Relaxed structures from a DFT study of a vacancy of Si in Si (Fd-3m)

They can include metastable forms and reference structures, such as a clean host or a free molecule. Learned potentials proposed many of the starting structures, and made any amorphous part.

A periodic cell (Si255, charge +2), relaxed in HSE06:
255
Lattice="-10.8781 10.8781 10.8781 10.8781 -10.8781 10.8781 10.8781 10.8781 -10.8781" pbc="T T T"
Si 9.526 9.518 -9.518
Si 10.882 8.157 -8.157
Si 9.522 6.797 -6.797
Si 14.955 6.799 -6.798
Si 9.516 12.236 -6.8
Si 5.447 5.43 -5.429
Si 10.881 5.436 -5.434
Si 8.15 8.15 -5.447
Si 10.875 10.874 -5.443
Si 8.153 13.592 -5.444
Si 4.08 4.078 -4.074
Si 9.519 4.077 -4.077
Si 14.958 4.084 -4.08
Si 6.8 6.797 -4.074
Si 12.237 6.8 -4.079
Si 4.078 9.518 -4.07
Si 9.511 9.519 -4.086
Si 6.797 12.236 -4.081
Si 5.441 2.715 -2.716
Si 10.884 2.719 -2.712
Si 16.325 2.729 -2.727
Si 2.721 5.437 -2.715
Si 8.162 5.436 -2.716
Si 13.599 5.443 -2.72
Si 5.44 8.156 -2.715
Si 10.873 8.157 -2.724
Si 2.717 10.879 -2.715
Si 8.154 10.874 -2.722
Si 5.435 13.593 -2.722
Si 4.077 1.36 -1.359
Si 14.959 1.381 -1.361
Si 1.359 4.079 -1.358
Si 6.805 4.072 -1.361
Si 12.238 4.087 -1.359
Si 4.081 6.796 -1.358
Si 9.517 6.8 -1.359
Si 1.357 9.521 -1.358
Si 6.799 9.518 -1.358
Si 12.235 9.516 -1.362
Si 4.078 12.238 -1.358
Si 9.516 12.233 -1.361
Si 1.361 14.957 -1.359
Si 6.794 14.956 -1.361
Si 4.077 17.674 -1.362
Si 0.003 0.001 -0.001
Si 5.434 0.001 0.002
Si 10.889 -0.012 0.036
Si 2.719 2.719 0.001
Si 8.166 2.711 0.009
Si 13.597 2.731 0
Si 19.028 2.711 -0.008
Si 5.443 5.434 0.002
Si 10.876 5.443 0.002
Si 2.719 8.158 0.001
Si 8.158 8.158 0
Si 5.443 10.883 -0.001
Si 10.876 10.874 -0.001
Si 2.719 13.597 0
Si 0.003 16.316 0.002
Si 5.434 16.315 -0.001
Si 4.077 -1.358 1.363
Si 9.496 -1.358 1.362
Si 14.983 -1.334 1.386
Si 17.667 1.35 1.369
Si 1.361 1.36 1.36
Si 6.794 1.361 1.362
Si 12.235 1.381 1.363
Si 4.078 4.079 1.359
Si 9.516 4.084 1.362
Si 14.956 4.087 1.36
Si 1.356 6.796 1.359
Si 6.799 6.799 1.359
Si 12.235 6.8 1.363
Si 4.081 9.521 1.359
Si 9.517 9.516 1.36
Si 1.359 12.238 1.359
Si 6.805 12.244 1.362
Si -1.356 14.956 1.362
Si 4.077 14.957 1.36
Si 1.361 17.674 1.363
Si 5.434 -2.718 2.722
Si 10.889 -2.684 2.709
Si 2.717 0.005 2.725
Si 8.148 0.008 2.728
Si 13.562 -0.013 2.707
Si 19.035 -0.007 2.713
Si -0.004 2.715 2.717
Si 5.435 2.723 2.723
Si 10.869 2.729 2.729
Si 16.31 2.719 2.713
Si 2.717 5.437 2.716
Si 8.154 5.442 2.723
Si 13.595 5.443 2.721
Si -0.002 8.156 2.716
Si 5.44 8.16 2.716
Si 10.873 8.16 2.725
Si -2.716 10.874 2.723
Si 2.721 10.879 2.716
Si 8.162 10.881 2.717
Si 0.003 13.593 2.723
Si 5.441 13.601 2.717
Si -2.71 16.309 2.729
Si 2.72 16.312 2.725
Si 14.959 -4.082 4.102
Si 1.361 -1.36 4.08
Si 6.794 -1.359 4.081
Si 12.235 -1.357 4.102
Si 17.667 -1.351 4.07
Si 14.966 1.35 4.07
Si 4.08 1.366 4.087
Si 9.514 1.363 4.084
Si 1.358 4.078 4.075
Si 6.797 4.08 4.081
Si 12.236 4.084 4.081
Si 17.675 4.077 4.078
Si -1.362 6.797 4.075
Si 4.078 6.799 4.071
Si 9.511 6.797 4.087
Si -4.073 9.52 4.087
Si 1.36 9.518 4.071
Si 6.8 9.519 4.075
Si 12.237 9.516 4.08
Si -1.359 12.236 4.081
Si 4.08 12.239 4.075
Si -4.076 14.954 4.084
Si 1.358 14.95 4.087
Si 5.441 -5.436 5.436
Si 10.884 -5.433 5.439
Si 2.719 -2.72 5.44
Si 8.166 -2.711 5.432
Si 5.435 0.003 5.444
Si 10.869 0.008 5.449
Si 16.31 -0.007 5.439
Si 2.71 2.727 5.448
Si 8.153 2.724 5.445
Si 13.589 2.711 5.431
Si -0.009 5.43 5.43
Si 5.432 5.445 5.44
Si 10.875 5.442 5.444
Si 16.313 5.436 5.435
Si -2.712 8.15 5.448
Si 2.719 8.158 5.427
Si 8.15 8.167 5.448
Si -5.437 10.874 5.444
Si 0.006 10.871 5.44
Si 5.447 10.886 5.43
Si -2.715 13.592 5.445
Si 2.727 13.589 5.448
Si 13.597 -2.72 5.452
Si 9.519 -6.798 6.798
Si 6.805 -4.081 6.793
Si 12.238 -4.079 6.808
Si 4.078 -1.362 6.799
Si 9.516 -1.359 6.804
Si 1.358 1.355 6.798
Si 6.797 1.361 6.801
Si 12.236 1.361 6.804
Si -1.364 4.075 6.796
Si 4.088 4.089 6.809
Si 9.516 4.08 6.801
Si 14.958 4.072 6.792
Si -4.085 6.797 6.798
Si 1.357 6.796 6.777
Si 6.789 6.79 6.809
Si 12.239 6.799 6.799
Si -1.351 9.527 6.809
Si 4.081 9.52 6.778
Si 9.522 9.519 6.798
Si -4.078 12.236 6.801
Si 1.35 12.228 6.808
Si 6.802 12.241 6.796
Si 10.881 -8.155 8.156
Si 8.162 -5.436 8.156
Si 5.443 -2.718 8.154
Si 10.876 -2.718 8.163
Si 2.717 -0.005 8.158
Si 8.154 0.003 8.163
Si -0.009 2.709 8.151
Si 5.432 2.72 8.166
Si 10.875 2.723 8.163
Si -2.73 5.43 8.151
Si 8.158 5.445 8.166
Si 13.595 5.434 8.154
Si 2.684 5.451 8.171
Si 0.012 8.123 8.171
Si -5.444 8.156 8.158
Si 5.427 8.194 8.171
Si 10.882 8.16 8.158
Si -2.72 10.871 8.166
Si 2.754 10.866 8.171
Si 8.168 10.886 8.151
Si 9.522 -9.517 9.518
Si 6.8 -6.795 9.518
Si 4.081 -4.078 9.516
Si 9.517 -4.079 9.521
Si 6.799 -1.362 9.519
Si 4.078 1.351 9.519
Si 9.511 1.366 9.517
Si 1.357 4.057 9.516
Si 6.789 4.088 9.51
Si -1.382 6.797 9.517
Si 4.109 6.769 9.489
Si 9.526 6.799 9.519
Si -9.517 9.521 9.516
Si -4.089 9.518 9.519
Si 1.33 9.549 9.489
Si 6.82 9.521 9.517
Si -1.351 12.228 9.51
Si 0.011 5.45 10.843
Si 5.426 10.865 10.844
Si 5.44 -5.435 10.877
Si 10.873 -5.444 10.877
Si 2.719 -2.72 10.879
Si 8.158 -2.72 10.879
Si 5.44 -0.004 10.88
Si 10.873 0.005 10.88
Si -2.712 2.727 10.87
Si 2.719 2.707 10.879
Si 8.15 2.727 10.887
Si 5.427 5.451 10.914
Si -8.159 8.158 10.879
Si -2.732 8.158 10.879
Si 8.17 8.158 10.879
Si 9.511 -6.806 12.24
Si 6.799 -4.078 12.238
Si 4.081 -1.362 12.241
Si 9.517 -1.36 12.237
Si 1.36 1.351 12.238
Si 6.8 1.355 12.24
Si -1.351 4.088 12.248
Si 4.081 4.057 12.24
Si -4.089 6.799 12.238
Si 6.82 6.796 12.241
Si 1.327 6.767 12.271
Si 8.154 -5.442 13.595
Si 5.443 -2.721 13.603
Si 2.721 -0.004 13.6
Si 0.006 2.72 13.592
Si 5.447 2.71 13.607
Si -2.72 5.445 13.591
Si 2.755 5.45 13.587
Si 5.426 8.124 13.585
Si 1.35 4.088 14.949
Si -1.351 6.789 14.949
Si 4.078 -4.078 14.958
Si -1.359 1.361 14.957
Si 4.08 1.355 14.959
Si -4.078 4.08 14.956
Si 2.719 -2.72 16.318
Si 0.003 0.003 16.314
Si -2.715 2.724 16.313
Si 2.727 2.727 16.31
Si 4.077 -1.36 17.677
Si 1.358 1.366 17.671
Si 2.72 0.004 19.032

A periodic cell (Si255, charge +1, net moment 1 μB), relaxed in HSE06:
255
Lattice="-10.8781 10.8781 10.8781 10.8781 -10.8781 10.8781 10.8781 10.8781 -10.8781" pbc="T T T"
Si 9.51 6.801 -6.802
Si 12.235 9.519 -6.802
Si 9.505 12.234 -6.804
Si 8.11 8.159 -5.485
Si 10.874 5.441 -5.439
Si 10.867 10.875 -5.448
Si 8.154 13.597 -5.442
Si 9.519 4.079 -4.077
Si 14.957 4.097 -4.087
Si 6.79 6.799 -4.089
Si 12.233 6.804 -4.084
Si 9.486 9.516 -4.109
Si 6.79 12.233 -4.092
Si 5.445 2.72 -2.721
Si 10.885 2.722 -2.711
Si 16.333 2.755 -2.735
Si 2.721 5.439 -2.722
Si 8.156 5.441 -2.724
Si 13.595 5.449 -2.722
Si 5.434 8.158 -2.725
Si 10.858 8.161 -2.738
Si 2.72 10.881 -2.722
Si 8.148 10.874 -2.73
Si 5.441 13.598 -2.726
Si 4.082 1.363 -1.361
Si 14.977 1.41 -1.379
Si 1.361 4.081 -1.36
Si 6.81 4.071 -1.361
Si 12.238 4.092 -1.359
Si 4.081 6.796 -1.362
Si 9.512 6.803 -1.365
Si 1.36 9.523 -1.362
Si 6.792 9.518 -1.364
Si 12.228 9.515 -1.368
Si 4.08 12.241 -1.362
Si 9.51 12.23 -1.363
Si 1.36 14.958 -1.36
Si -0.001 0.003 0.002
Si 5.442 0.003 -0.001
Si 10.93 -0.02 0.032
Si 2.72 2.721 0
Si 8.177 2.708 0.005
Si 13.598 2.735 -0.001
Si 19.025 2.717 -0.004
Si 5.444 5.434 -0.001
Si 10.874 5.449 -0.001
Si 2.717 8.156 -0.001
Si 8.154 8.161 -0.003
Si -0.002 10.882 0.002
Si 5.434 10.877 -0.002
Si 10.873 10.873 -0.003
Si 2.72 13.599 0
Si 8.153 13.59 -0.002
Si 0 16.315 0.003
Si 4.081 -1.355 1.359
Si 9.53 -1.363 1.365
Si 20.394 -1.357 1.36
Si 1.359 1.364 1.362
Si 6.803 1.359 1.361
Si 12.225 1.399 1.372
Si 17.657 1.354 1.356
Si 4.08 4.079 1.359
Si 9.513 4.092 1.36
Si 14.956 4.092 1.36
Si 1.356 6.797 1.36
Si 6.794 6.803 1.358
Si 12.234 6.803 1.364
Si -1.357 9.519 1.363
Si 4.073 9.52 1.359
Si 9.514 9.517 1.359
Si 1.357 12.243 1.36
Si 6.793 12.234 1.36
Si -1.365 14.962 1.364
Si 4.079 14.959 1.359
Si 1.359 17.675 1.363
Si 5.441 -2.716 2.715
Si 2.717 0.004 2.721
Si 8.164 0.002 2.72
Si 13.565 -0.02 2.667
Si 19.016 -0.005 2.707
Si -0.007 2.719 2.721
Si 5.439 2.721 2.72
Si 10.865 2.746 2.732
Si 16.309 2.722 2.713
Si -2.72 5.441 2.724
Si 2.717 5.437 2.719
Si 8.15 5.448 2.722
Si 13.598 5.449 2.723
Si 0.002 8.158 2.723
Si 5.435 8.162 2.718
Si 10.873 8.163 2.725
Si -2.711 10.875 2.731
Si 2.717 10.882 2.72
Si 8.157 10.878 2.718
Si -0.002 13.598 2.727
Si 5.439 13.601 2.718
Si 2.72 16.315 2.723
Si -0.004 19.036 2.718
Si 17.601 -1.365 4.005
Si 14.951 1.339 4.045
Si 4.079 -4.073 4.074
Si 6.803 -1.359 4.077
Si 12.233 -1.363 4.068
Si 4.082 1.364 4.083
Si 9.517 1.366 4.081
Si 1.355 4.084 4.084
Si 6.797 4.08 4.08
Si 12.237 4.092 4.085
Si 17.674 4.079 4.078
Si -1.357 6.801 4.087
Si 4.075 6.802 4.076
Si 9.511 6.799 4.086
Si -4.049 9.516 4.111
Si 1.36 9.521 4.082
Si 6.795 9.521 4.077
Si -1.355 12.234 4.092
Si 4.077 12.244 4.078
Si 9.516 12.233 4.082
Si -4.082 14.957 4.081
Si 1.358 14.955 4.086
Si 5.441 -5.429 5.431
Si 10.88 -5.44 5.438
Si 2.717 -2.718 5.435
Si 8.164 -2.718 5.434
Si 13.592 -2.718 5.431
Si 5.439 -0.001 5.438
Si 10.877 0.003 5.434
Si 16.302 -0.006 5.42
Si 2.707 2.721 5.445
Si 8.154 2.724 5.443
Si 13.593 2.708 5.42
Si -5.434 5.441 5.441
Si -0.002 5.443 5.448
Si 5.43 5.443 5.439
Si 10.876 5.448 5.447
Si 2.723 8.163 5.439
Si 8.152 8.169 5.446
Si 5.445 10.891 5.433
Si -2.717 13.597 5.444
Si -2.673 8.159 5.487
Si -5.429 10.874 5.45
Si 0.012 10.874 5.459
Si 2.724 13.595 5.45
Si 9.52 -6.797 6.799
Si 6.802 -4.076 6.796
Si 12.239 -4.079 6.796
Si 4.079 -1.362 6.796
Si 9.521 -1.359 6.795
Si 14.951 -1.361 6.793
Si 1.351 1.352 6.797
Si 6.799 1.356 6.798
Si 12.237 1.359 6.794
Si -1.362 4.078 6.801
Si 4.091 4.076 6.805
Si 9.517 4.081 6.801
Si 14.959 4.071 6.787
Si -4.07 6.799 6.807
Si 1.36 6.816 6.806
Si 6.795 6.786 6.802
Si 12.24 6.803 6.804
Si -6.795 9.518 6.805
Si 4.074 9.54 6.786
Si 9.52 9.521 6.803
Si -4.066 12.233 6.807
Si 1.363 12.233 6.819
Si 6.801 12.25 6.796
Si -1.285 9.513 6.875
Si 10.88 -8.156 8.159
Si 8.166 -5.429 8.157
Si 5.441 -2.717 8.157
Si 10.882 -2.716 8.157
Si 2.715 -0.007 8.155
Si 8.16 -0.001 8.159
Si -0.009 2.709 8.155
Si 5.432 2.708 8.165
Si 10.878 2.721 8.159
Si -2.706 5.447 8.165
Si 2.673 5.429 8.165
Si 8.158 5.443 8.167
Si 13.599 5.434 8.154
Si -5.434 8.158 8.163
Si 5.441 8.209 8.156
Si 10.88 8.162 8.163
Si -8.156 10.877 8.164
Si -2.7 10.872 8.174
Si 2.751 10.885 8.192
Si 8.164 10.891 8.153
Si 0.125 8.165 8.289
Si 4.183 6.699 9.414
Si 9.52 -9.513 9.521
Si 6.806 -6.781 9.519
Si 4.079 -4.074 9.519
Si 9.524 -4.073 9.518
Si 6.802 -1.362 9.519
Si 4.075 1.346 9.522
Si 9.514 1.364 9.516
Si -4.073 4.081 9.517
Si 1.344 4.056 9.535
Si 6.792 4.076 9.507
Si -6.797 6.796 9.517
Si -1.338 6.802 9.536
Si 9.521 6.802 9.523
Si -9.518 9.519 9.525
Si -4.073 9.517 9.524
Si 6.811 9.54 9.524
Si -1.325 12.217 9.525
Si 1.579 9.504 9.698
Si 5.405 10.885 10.846
Si 5.441 -5.429 10.88
Si 10.874 -5.442 10.877
Si 2.717 -2.716 10.88
Si 8.162 -2.718 10.88
Si 5.443 -0.007 10.883
Si 2.717 2.702 10.881
Si 8.153 2.721 10.89
Si -5.437 5.439 10.877
Si -0.002 5.427 10.89
Si 5.432 5.429 10.925
Si -8.158 8.156 10.88
Si -2.711 8.16 10.884
Si 8.158 8.163 10.875
Si 3.899 9.504 12.018
Si 9.511 -6.801 12.24
Si 6.803 -4.074 12.243
Si 4.087 -1.363 12.248
Si 1.356 1.348 12.242
Si 6.8 1.352 12.246
Si -1.366 4.064 12.246
Si -4.076 6.799 12.237
Si 1.363 6.768 12.235
Si 6.791 6.816 12.238
Si 4.063 4.056 12.254
Si 5.309 8.165 13.473
Si 5.457 -2.717 13.617
Si 2.723 -0.005 13.603
Si -0.002 2.709 13.6
Si 5.442 2.709 13.607
Si -2.718 5.438 13.595
Si 2.708 5.427 13.6
Si 8.149 5.443 13.6
Si 0.015 8.149 13.583
Si 4.061 6.802 14.936
Si 4.084 -4.075 14.964
Si 1.36 -1.362 14.962
Si 4.082 1.351 14.966
Si -4.08 4.082 14.956
Si 1.352 4.064 14.964
Si -1.353 6.792 14.951
Si 2.722 -2.718 16.322
Si 0.001 -0.001 16.319
Si -2.716 2.725 16.313
Si 2.722 2.712 16.323
Si 5.432 5.447 16.303
Si 1.359 1.356 17.683
Si 4.081 4.081 17.671

A periodic cell (Si255, charge +1, net moment 1 μB), relaxed in HSE06:
255
Lattice="-10.8781 10.8781 10.8781 10.8781 -10.8781 10.8781 10.8781 10.8781 -10.8781" pbc="T T T"
Si 9.524 9.52 -9.518
Si 10.88 8.157 -8.158
Si 9.52 6.798 -6.797
Si 8.146 8.157 -5.453
Si 10.88 5.436 -5.435
Si 10.876 10.875 -5.442
Si 8.154 13.594 -5.443
Si 9.52 4.075 -4.076
Si 14.959 4.085 -4.079
Si 6.795 6.797 -4.086
Si 12.237 6.8 -4.079
Si 9.509 9.517 -4.088
Si 6.794 12.234 -4.085
Si 10.885 2.716 -2.709
Si 16.325 2.731 -2.726
Si 8.158 5.437 -2.722
Si 13.598 5.443 -2.719
Si 5.437 8.157 -2.723
Si 10.872 8.158 -2.724
Si 8.153 10.874 -2.724
Si 5.434 13.592 -2.724
Si 4.078 1.363 -1.362
Si 14.975 1.379 -1.355
Si 1.362 4.082 -1.362
Si 6.808 4.07 -1.362
Si 12.24 4.085 -1.356
Si 4.082 6.796 -1.363
Si 9.515 6.799 -1.362
Si 6.795 9.515 -1.362
Si 12.234 9.516 -1.361
Si 4.076 12.235 -1.362
Si 9.512 12.231 -1.361
Si 6.791 14.951 -1.361
Si 4.077 17.674 -1.361
Si 0.003 0.002 -0.001
Si 5.435 0.003 0.001
Si 10.903 -0.026 0.042
Si 16.335 0.018 -0.007
Si 2.719 2.722 -0.001
Si 8.171 2.707 0.008
Si 13.6 2.726 0.001
Si 0.003 5.442 -0.003
Si 5.444 5.433 0
Si 10.874 5.442 0.001
Si 2.719 8.158 -0.002
Si 8.156 8.158 -0.001
Si 5.435 10.875 -0.003
Si 10.875 10.874 -0.001
Si 2.718 13.595 -0.001
Si 8.149 13.589 -0.004
Si 0.003 16.314 0.001
Si 5.435 16.315 -0.001
Si 4.078 -1.355 1.363
Si 9.507 -1.369 1.369
Si 1.361 1.362 1.36
Si 6.796 1.36 1.363
Si 12.246 1.37 1.369
Si 17.69 1.373 1.364
Si -1.355 4.085 1.361
Si 4.079 4.08 1.359
Si 9.518 4.081 1.363
Si 14.959 4.085 1.36
Si 1.361 6.8 1.359
Si 6.798 6.798 1.359
Si 12.233 6.8 1.363
Si -1.36 9.519 1.359
Si 4.077 9.517 1.359
Si 9.515 9.516 1.36
Si 1.358 12.237 1.359
Si 6.792 12.232 1.361
Si -1.358 14.957 1.363
Si 4.077 14.955 1.36
Si 1.36 17.672 1.363
Si 5.436 -2.718 2.72
Si 2.718 0.007 2.726
Si 8.153 0.003 2.725
Si 13.601 -0.032 2.677
Si 19.037 0 2.716
Si -0.001 2.719 2.719
Si 5.436 2.724 2.724
Si 10.875 2.724 2.725
Si 16.316 2.721 2.716
Si -2.721 5.439 2.719
Si 2.719 5.439 2.719
Si 8.154 5.441 2.724
Si 13.595 5.441 2.72
Si 0 8.158 2.719
Si 5.438 8.159 2.719
Si 10.87 8.159 2.726
Si -2.716 10.876 2.724
Si 2.719 10.878 2.719
Si 8.158 10.878 2.719
Si 0.001 13.593 2.724
Si 5.438 13.598 2.719
Si -2.715 16.314 2.725
Si 2.72 16.31 2.726
Si 4.078 -4.079 4.079
Si 1.36 -1.36 4.079
Si 6.796 -1.359 4.081
Si 12.244 -1.367 4.06
Si 17.659 -1.357 4.056
Si 14.959 1.343 4.056
Si -1.36 1.359 4.078
Si 4.079 1.37 4.09
Si 9.517 1.361 4.08
Si -4.081 4.08 4.078
Si 1.359 4.079 4.079
Si 6.795 4.082 4.086
Si 12.237 4.081 4.081
Si -1.36 6.799 4.079
Si 4.078 6.8 4.078
Si 9.508 6.798 4.09
Si -4.07 9.519 4.091
Si 1.36 9.517 4.078
Si 6.798 9.518 4.079
Si -1.357 12.235 4.087
Si 4.078 12.238 4.079
Si 1.358 14.947 4.091
Si -4.079 14.956 4.08
Si 5.44 -5.436 5.436
Si 2.719 -2.72 5.439
Si 8.169 -2.718 5.425
Si 13.597 -2.72 5.431
Si 5.437 0.003 5.443
Si 10.882 -0.004 5.427
Si 16.312 -0.005 5.43
Si 8.155 2.722 5.443
Si 13.595 2.708 5.425
Si -0.008 5.432 5.435
Si 5.43 5.447 5.449
Si 10.875 5.441 5.443
Si 16.314 5.437 5.436
Si 2.719 8.159 5.437
Si -5.437 10.876 5.443
Si 0.008 10.87 5.45
Si 5.446 10.885 5.435
Si -2.717 13.595 5.443
Si 2.712 2.732 5.455
Si -2.707 8.152 5.455
Si 8.145 8.165 5.455
Si 2.726 13.585 5.455
Si 9.522 -6.795 6.793
Si 6.806 -4.078 6.79
Si 12.239 -4.077 6.794
Si 4.079 -1.361 6.799
Si 9.521 -1.359 6.792
Si 14.955 -1.362 6.794
Si 1.357 1.354 6.799
Si 6.796 1.364 6.802
Si 12.236 1.356 6.792
Si -1.365 4.074 6.798
Si 4.081 4.097 6.823
Si 9.514 4.081 6.802
Si 14.956 4.071 6.79
Si -4.085 6.796 6.799
Si 1.355 6.795 6.787
Si 6.781 6.797 6.823
Si 12.238 6.799 6.799
Si -6.801 9.518 6.799
Si -1.342 9.52 6.823
Si 4.082 9.522 6.787
Si 9.523 9.521 6.799
Si -4.076 12.236 6.802
Si 1.357 12.22 6.823
Si 6.803 12.243 6.798
Si 10.882 -8.153 8.154
Si 8.163 -5.435 8.154
Si 13.599 -5.438 8.155
Si 5.444 -2.719 8.154
Si 10.879 -2.718 8.155
Si 2.718 -0.004 8.159
Si 8.158 0.002 8.156
Si 13.595 -0.001 8.155
Si -0.009 2.708 8.153
Si 5.431 2.723 8.169
Si 10.876 2.719 8.156
Si -2.732 5.43 8.153
Si 8.155 5.446 8.169
Si 13.597 5.434 8.154
Si 2.68 5.46 8.193
Si 0.021 8.12 8.194
Si -5.443 8.158 8.159
Si 5.418 8.197 8.193
Si 10.881 8.159 8.159
Si -2.717 10.87 8.169
Si 2.757 10.856 8.194
Si 8.17 10.887 8.153
Si -5.438 13.598 8.156
Si 9.525 -9.512 9.517
Si 6.804 -6.792 9.517
Si 4.081 -4.077 9.517
Si 9.521 -4.077 9.516
Si 6.801 -1.36 9.516
Si 12.235 -1.357 9.515
Si 4.076 1.354 9.522
Si 9.508 1.369 9.516
Si 1.341 4.06 9.524
Si 6.778 4.099 9.517
Si 12.238 4.076 9.516
Si -1.38 6.781 9.524
Si 4.068 6.81 9.532
Si 9.524 6.801 9.522
Si -9.517 9.521 9.517
Si -4.086 9.516 9.522
Si 1.374 9.504 9.536
Si 6.818 9.536 9.524
Si -1.34 12.217 9.517
Si 8.167 -8.15 10.874
Si 5.441 -5.435 10.877
Si 2.719 -2.72 10.88
Si 8.16 -2.719 10.877
Si 5.442 -0.003 10.879
Si 10.872 0.005 10.878
Si 2.716 2.713 10.879
Si 8.145 2.732 10.886
Si -0.019 5.421 10.871
Si 5.413 5.464 10.92
Si -8.159 8.158 10.88
Si -2.727 8.156 10.879
Si 8.165 8.161 10.879
Si 1.364 6.805 12.144
Si 4.072 9.513 12.143
Si 6.801 -4.077 12.238
Si 4.083 -1.361 12.241
Si 1.357 1.354 12.239
Si 6.798 1.358 12.241
Si -1.374 4.065 12.243
Si 4.069 4.069 12.247
Si -4.086 6.797 12.239
Si 6.809 6.808 12.247
Si 5.446 -2.721 13.604
Si 2.721 -0.003 13.598
Si 0 2.718 13.594
Si 5.441 2.715 13.603
Si -2.721 5.439 13.594
Si 2.715 5.471 13.556
Si 0.031 8.154 13.556
Si 5.406 8.163 13.555
Si 1.357 4.096 14.934
Si -1.344 6.796 14.934
Si 4.072 6.806 14.939
Si 4.078 -4.079 14.957
Si 1.36 -1.361 14.957
Si -1.36 1.359 14.957
Si 4.08 1.358 14.959
Si -4.08 4.08 14.957
Si 2.719 -2.72 16.317
Si 0.002 0.002 16.314
Si -2.716 2.723 16.314
Si 2.721 2.731 16.303
Si 0.004 5.444 16.308
Si 5.434 5.443 16.305
Si 1.36 1.368 17.668
Si 4.08 4.083 17.67
Si 2.719 0.005 19.032
